Relaxed crystal structures

Ta2W2O11 (C2/m), relaxed in r2SCAN+U:
{"group": "C2/m", "cell": {"a": 28.1, "b": 3.787, "c": 3.902, "beta": 89.83}, "sites": [["W", "4i", 0.0668, 0, 0.0635], ["Ta", "4i", 0.2012, 0, 0.9625], ["O", "2a", 0, 0, 0], ["O", "4i", 0.1339, 0, -0.0012], ["O", "4i", 0.2793, 0, 0.0029], ["O", "4i", 0.2017, 0, 0.4894], ["O", "4i", 0.0671, 0.5, 1.0131], ["O", "4i", 0.0665, 0, 0.5127]]}

V2W2O11 (C2/m), relaxed in r2SCAN+U:
{"group": "C2/m", "cell": {"a": 26.428, "b": 3.711, "c": 4.029, "beta": 89.94}, "sites": [["W", "4i", 0.0708, 0, 0.0738], ["V", "4i", 0.207, 0, 0.9], ["O", "2a", 0, 0, 0], ["O", "4i", 0.1417, 0, 1.0004], ["O", "4i", 0.2796, 0, 0.0093], ["O", "4i", 0.2062, 0, 0.5077], ["O", "4i", 0.0714, 0.5, -0.0001], ["O", "4i", 0.0703, 0, 0.5047]]}

V2W2O11 (P-1), no spin, relaxed in r2SCAN+U:
{"group": "P-1", "cell": {"a": 13.37, "b": 5.433, "c": 5.433, "alpha": 85.49, "beta": 84.58, "gamma": 95.32}, "sites": [["W", "2i", 0.1413, 0.3176, 0.7566], ["W", "2i", 0.1413, 0.8271, 0.2472], ["V", "2i", 0.4132, 0.304, 0.5974], ["V", "2i", 0.4132, 0.804, 0.0974], ["O", "2i", 0, 0.2531, 0.7471], ["O", "2i", 0.2826, 0.3187, 0.6801], ["O", "2i", 0.2826, 0.8216, 0.1776], ["O", "2i", 0.5594, 0.3936, 0.6138], ["O", "2i", 0.5591, 0.8935, 0.114], ["O", "2i", 0.4119, 0.6054, 0.8994], ["O", "2i", 0.412, 0.1054, 0.3995], ["O", "2i", 0.1438, 0.5731, 0.5013], ["O", "2i", 0.1411, 0.0034, 0.933], ["O", "2i", 0.1404, 0.4996, 1.0059], ["O", "2i", 0.1403, 0.0759, 0.4295]]}

V2W2O11 (P-1), relaxed in r2SCAN+U:
{"group": "P-1", "cell": {"a": 13.366, "b": 5.438, "c": 5.429, "alpha": 85.58, "beta": 84.55, "gamma": 95.38}, "sites": [["W", "2i", 0.1414, 0.3267, 0.7483], ["W", "2i", 0.1412, 0.835, 0.2378], ["V", "2i", 0.4133, 0.3033, 0.598], ["V", "2i", 0.4131, 0.8035, 0.0981], ["O", "2i", 0, 0.253, 0.7461], ["O", "2i", 0.2826, 0.3187, 0.6795], ["O", "2i", 0.2826, 0.8229, 0.1769], ["O", "2i", 0.5594, 0.394, 0.6139], ["O", "2i", 0.5591, 0.8936, 0.114], ["O", "2i", 0.4118, 0.6052, 0.8996], ["O", "2i", 0.4122, 0.105, 0.3996], ["O", "2i", 0.144, 0.577, 0.4973], ["O", "2i", 0.1408, 0.0076, 0.9291], ["O", "2i", 0.1404, 0.5054, 0.0006], ["O", "2i", 0.1403, 0.0808, 0.4243]]}

V2W2O11 (P-1), relaxed in r2SCAN:
{"group": "P-1", "cell": {"a": 13.344, "b": 5.445, "c": 5.426, "alpha": 85.59, "beta": 84.52, "gamma": 95.43}, "sites": [["W", "2i", 0.1413, 0.3345, 0.7428], ["W", "2i", 0.1411, 0.8422, 0.2307], ["V", "2i", 0.4133, 0.3026, 0.5987], ["V", "2i", 0.4131, 0.8028, 0.0989], ["O", "2i", 0, 0.2527, 0.7454], ["O", "2i", 0.2824, 0.319, 0.6788], ["O", "2i", 0.2823, 0.8234, 0.1769], ["O", "2i", 0.5596, 0.3943, 0.6139], ["O", "2i", 0.5592, 0.8936, 0.1138], ["O", "2i", 0.4115, 0.6054, 0.8999], ["O", "2i", 0.4121, 0.1049, 0.4], ["O", "2i", 0.144, 0.5824, 0.4967], ["O", "2i", 0.1407, 0.0095, 0.9245], ["O", "2i", 0.1401, 0.5082, -0.0015], ["O", "2i", 0.1403, 0.0868, 0.4179]]}

UWO6 (P4), relaxed in r2SCAN+U:
{"group": "P4", "cell": {"a": 5.522, "c": 4.106}, "sites": [["W", "1a", 0, 0, 0.073], ["U", "1b", 0.5, 0.5, -0.012], ["O", "4d", 0.2733, 0.2008, -0.0089], ["O", "1a", 0, 0, 0.4946], ["O", "1b", 0.5, 0.5, 0.4875]]}

UWO6 (P1), relaxed in r2SCAN+U:
{"group": "P1", "cell": {"a": 5.478, "b": 5.562, "c": 15.883, "alpha": 88.67, "beta": 89.93, "gamma": 90}, "sites": [["W", "1a", 0, 0, 0], ["W", "1a", 0.505, 0.4985, 0.2643], ["W", "1a", 0.4908, 0.4971, 0.5163], ["W", "1a", 0.5045, 0.4974, 0.7613], ["U", "1a", 0.4958, 0.4989, 0.0084], ["U", "1a", -0.0005, -0.0005, 0.2448], ["U", "1a", -0.0013, -0.003, 0.4985], ["U", "1a", -0.0041, -0.0033, 0.7527], ["O", "1a", 0.1958, 0.2769, 0.9825], ["O", "1a", 0.7992, 0.7225, 0.0148], ["O", "1a", 0.7197, 0.1955, 0.0146], ["O", "1a", 0.2736, 0.7974, 0.9826], ["O", "1a", 0.2915, 0.2281, 0.2623], ["O", "1a", 0.7093, 0.7674, 0.2338], ["O", "1a", 0.7699, 0.2914, 0.234], ["O", "1a", 0.2302, 0.7084, 0.2617], ["O", "1a", 0.2297, 0.2916, 0.4849], ["O", "1a", 0.7674, 0.7012, 0.5124], ["O", "1a", 0.7033, 0.229, 0.5133], ["O", "1a", 0.2934, 0.766, 0.4842], ["O", "1a", 0.2947, 0.2275, 0.764], ["O", "1a", 0.6974, 0.7699, 0.7326], ["O", "1a", 0.767, 0.2932, 0.7322], ["O", "1a", 0.2254, 0.6971, 0.7645], ["O", "1a", 0.0661, 0.0026, 0.116], ["O", "1a", 0.9304, -0.0007, 0.3738], ["O", "1a", 0.0655, -0.0049, 0.6263], ["O", "1a", 0.9351, -0.0031, 0.8779], ["O", "1a", 0.4399, 0.4986, 0.1283], ["O", "1a", 0.5508, 0.4975, 0.3735], ["O", "1a", 0.4395, 0.4979, 0.6255], ["O", "1a", 0.5694, 0.4981, 0.8717]]}

UWO6 (P21/c), relaxed in r2SCAN+U:
{"group": "P2_1/c", "cell": {"a": 7.26, "b": 5.559, "c": 13.549, "beta": 104.74}, "sites": [["U", "4e", 0.167, 0.1688, 0.3525], ["W", "4e", 0.2881, 0.9015, 0.1025], ["O", "4e", 0.0735, 0.4358, 0.2785], ["O", "4e", 0.2456, 0.8961, 0.4186], ["O", "4e", 0.1262, 0.6619, 0.1049], ["O", "4e", 0.2995, 1.0626, 0.2165], ["O", "4e", 0.5227, 0.801, 0.107], ["O", "4e", 0.2023, 0.1039, -0.001]]}

UWO6 (P21), relaxed in r2SCAN+U:
{"group": "P2_1", "cell": {"a": 11.131, "b": 5.54, "c": 4.106, "beta": 90.11}, "sites": [["W", "2a", 0.1147, 0, 0.0789], ["U", "2a", 0.3642, 0.4966, 0.9998], ["O", "2a", 0.2226, 0.2842, 0.9998], ["O", "2a", 0.248, 0.8163, 1.0085], ["O", "2a", 0.993, 0.2552, -0.005], ["O", "2a", 0.5109, 0.689, -0.0008], ["O", "2a", 0.1124, 0.0141, 0.5014], ["O", "2a", 0.3648, 0.4951, 0.4995]]}

V2W2O11 (R-3m), relaxed in r2SCAN+U:
{"group": "R-3m", "cell": {"a": 5.484, "c": 24.58}, "sites": [["W", "6c", 0, 0, 0.3768], ["V", "6c", 0, 0, 0.1145], ["O", "6c", 0, 0, 0.1791], ["O", "9e", 0.5, 0, 0], ["O", "18h", 0.1723, 0.8277, 0.0888]]}

W2O3(PO4)2 (R-3m), relaxed in r2SCAN+U:
{"group": "R-3m", "cell": {"a": 5.212, "c": 23.899}, "sites": [["W", "6c", 0, 0, 0.1192], ["P", "6c", 0, 0, 0.3811], ["O", "6c", 0, 0, 0.3201], ["O", "9d", 0.5, 0, 0.5], ["O", "18h", 0.1578, 0.8422, 0.5913]]}

V2W2O11 (Pnma), no spin, relaxed in r2SCAN+U:
{"group": "Pnma", "cell": {"a": 16.057, "b": 6.625, "c": 8.3}, "sites": [["W", "4c", 0.055, 0.25, 0.2533], ["W", "4c", 0.1863, 0.25, 0.613], ["V", "4c", 0.2514, 0.25, 0.0173], ["V", "4c", 0.4161, 0.25, 0.5993], ["O", "4c", 0.0952, 0.25, 0.7154], ["O", "4c", 0.1532, 0.25, 0.0639], ["O", "4c", 0.1468, 0.25, 0.3978], ["O", "4c", 0.2565, 0.25, 0.8118], ["O", "4c", 0.3211, 0.25, 0.5238], ["O", "4c", 0.484, 0.25, 0.4417], ["O", "4c", 0.4773, 0.25, 0.1085], ["O", "8d", 0.0682, 0.5341, 0.2174], ["O", "8d", 0.2028, 0.5341, 0.5986]]}
